Relaxed structures from a DFT study of gaseous AsH2(OiPr); name: isopropoxyarsine

They can include metastable forms and fragments. An ion may have rearranged or come apart. Learned potentials proposed many of the starting structures.

The neutral form of AsH2(OiPr) (1 As, 3 C, 9 H and 1 O atoms, singlet), relaxed in ωB97X-D3(BJ):
14
pbc="F F F"
As -0.583 -0.886 2.419
H 0.608 0.04 2.687
H -1.545 0.309 2.412
C 1.322 0.361 -0.265
C -0.173 0.078 -0.171
C -0.795 -0.213 -1.53
O -0.411 -1.068 0.658
H 1.512 1.25 -0.886
H 1.756 0.545 0.73
H 1.841 -0.499 -0.716
H -0.681 0.953 0.278
H -0.322 -1.1 -1.979
H -0.657 0.641 -2.212
H -1.872 -0.411 -1.426

The cation of AsH2(OiPr) (1 As, 3 C, 9 H and 1 O atoms, charge +1, doublet), relaxed in ωB97X-D3(BJ):
14
pbc="F F F"
As -1.311 -1.363 -1.238
H -0.308 -1.356 -2.368
H -1.865 -2.754 -1.098
C 1.098 0.507 -0.618
C 0.383 -0.035 0.6
C -0.465 0.977 1.346
O -0.498 -1.178 0.248
H 1.814 1.278 -0.299
H 0.396 0.997 -1.317
H 1.67 -0.273 -1.145
H 1.093 -0.523 1.287
H 0.187 1.77 1.742
H -1.203 1.444 0.672
H -0.99 0.508 2.189

The anion of AsH2(OiPr) (1 As, 3 C, 9 H and 1 O atoms, charge -1, doublet), relaxed in ωB97X-D3(BJ):
14
pbc="F F F"
As -1.24 -1.394 2.357
H -0.102 -0.496 2.837
H -2.091 -0.204 1.92
C 1.344 0.419 0.093
C -0.112 0.011 -0.213
C -0.389 0.145 -1.723
O -0.394 -1.265 0.22
H 1.57 1.455 -0.226
H 1.531 0.337 1.175
H 2.036 -0.27 -0.423
H -0.765 0.77 0.294
H 0.249 -0.562 -2.282
H -0.195 1.168 -2.098
H -1.44 -0.115 -1.93

The neutral form of AsH(OiPr) (1 As, 3 C, 8 H and 1 O atoms, doublet), relaxed in ωB97X-D3(BJ):
13
pbc="F F F"
As 2.493 -1.195 -0.61
H 1.702 -2.204 0.238
C 0.07 0.388 1.246
C -0.082 -0.166 -0.166
C -1.131 0.578 -0.98
O 1.16 -0.056 -0.874
H 0.84 -0.169 1.804
H 0.368 1.447 1.207
H -0.879 0.309 1.799
H -0.358 -1.236 -0.109
H -1.2 0.16 -1.995
H -2.119 0.5 -0.499
H -0.864 1.644 -1.06

The cation of AsH(OiPr) (1 As, 3 C, 8 H and 1 O atoms, charge +1, singlet), relaxed in ωB97X-D3(BJ):
13
pbc="F F F"
As -1.291 -2.133 -0.012
H -2.785 -2.181 -0.328
C 0.068 1.292 -0.853
C -0.091 0.385 0.352
C 1.116 -0.464 0.679
O -1.295 -0.456 0.077
H 0.855 2.031 -0.638
H 0.368 0.718 -1.744
H -0.863 1.835 -1.065
H -0.42 0.964 1.229
H 1.955 0.2 0.936
H 0.945 -1.118 1.55
H 1.436 -1.073 -0.183

The anion of AsH(OiPr) (1 As, 3 C, 8 H and 1 O atoms, charge -1, singlet), relaxed in ωB97X-D3(BJ):
13
pbc="F F F"
As 1.431 0.698 2.363
H 0.027 0.963 2.957
C -1.145 0.469 0.028
C 0.326 0.09 -0.158
C 0.503 -0.917 -1.298
O 0.861 -0.474 1.01
H -1.235 1.184 0.86
H -1.737 -0.429 0.277
H -1.566 0.931 -0.884
H 0.883 1.018 -0.414
H 0.115 -0.52 -2.254
H 1.571 -1.161 -1.424
H -0.033 -1.852 -1.063
